Relaxed structures from a DFT study of NH3 adsorbed on bare AlN(10-10)

They can include metastable forms and reference structures, such as a clean host or a free molecule. Learned potentials proposed many of the starting structures, and made any amorphous part.

A slab (Al48H3N49), relaxed in r2SCAN+rVV10 with the first 48 atoms held:
100
Lattice="10.556 0 0 -4.6852 8.7729 0 0 0 26" pbc="T T F"
N 8.3 0.931 5.001
N 0.482 2.393 5
N 3.22 3.856 5
N 5.958 5.318 5
N -1.861 6.78 5
N 0.877 8.242 5
Al 1.306 0.851 5.201
Al 4.044 2.313 5.201
Al 6.782 3.775 5.202
Al -1.037 5.237 5.201
Al 1.701 6.699 5.201
Al 4.439 8.161 5.201
Al 6.656 0.716 5.763
N 3.024 0.928 5.84
Al -1.162 2.178 5.763
N 5.762 2.39 5.841
Al 1.576 3.64 5.763
N -2.057 3.853 5.841
Al 4.313 5.102 5.763
N 0.681 5.315 5.84
Al -3.505 6.564 5.763
N 3.419 6.777 5.84
Al -0.767 8.026 5.763
N -4.399 8.239 5.84
N 6.92 0.221 7.64
N -0.898 1.683 7.64
N 1.84 3.146 7.64
N 4.577 4.608 7.64
N -3.241 6.07 7.64
N -0.503 7.532 7.64
Al -0.009 0.019 7.68
Al 2.728 1.482 7.68
Al 5.466 2.944 7.681
Al -2.352 4.406 7.681
Al 0.386 5.868 7.68
Al 3.123 7.33 7.68
Al 5.277 0.003 8.512
N 1.644 0.218 8.535
Al 8.015 1.465 8.512
N 4.381 1.681 8.535
Al 0.197 2.927 8.512
N 7.119 3.143 8.536
Al 2.934 4.389 8.512
N -0.699 4.605 8.535
Al 5.673 5.851 8.512
N 2.038 6.067 8.535
Al -2.146 7.314 8.512
N 4.777 7.529 8.535
Al 1.37 0.732 10.347
N 8.29 0.947 10.32
Al 4.107 2.193 10.347
N 0.473 2.411 10.32
Al 6.843 3.664 10.346
N 3.212 3.873 10.32
Al -0.977 5.125 10.341
N 5.954 5.343 10.327
Al 1.759 6.587 10.345
N -1.87 6.797 10.319
Al 4.503 8.043 10.347
N 0.858 8.259 10.326
Al 6.635 0.749 11.168
N 3.01 0.955 11.218
Al -1.18 2.208 11.17
N 5.752 2.417 11.22
Al 1.56 3.672 11.17
N -2.064 3.876 11.219
Al 4.297 5.138 11.168
N 0.666 5.334 11.219
Al -3.509 6.609 11.199
N 3.403 6.8 11.22
Al -0.802 8.055 11.199
N -4.414 8.265 11.218
N 6.933 0.202 13.009
N 9.664 1.662 13.007
N 1.853 3.128 13.007
N 4.587 4.586 13.009
N -3.219 6.061 13.023
N -0.508 7.509 13.023
Al 2.737 1.438 13.094
Al 5.482 2.914 13.097
Al 8.214 4.381 13.077
Al 0.401 5.845 13.077
Al 3.14 7.301 13.097
Al -4.663 8.761 13.094
Al 5.207 0.122 13.623
Al 7.949 1.588 13.641
Al 0.142 3.03 13.644
Al 2.869 4.513 13.641
Al 5.613 5.976 13.623
N 1.642 0.221 13.87
N 4.389 1.665 13.861
N 7.13 3.134 13.868
N -0.685 4.579 13.885
N 2.04 6.053 13.868
Al -2.2 7.416 13.856
N 4.786 7.514 13.861
H -1.277 5.689 15.271
N -1.748 6.576 15.599
H -2.541 6.334 16.184
H -1.1 7.101 16.178
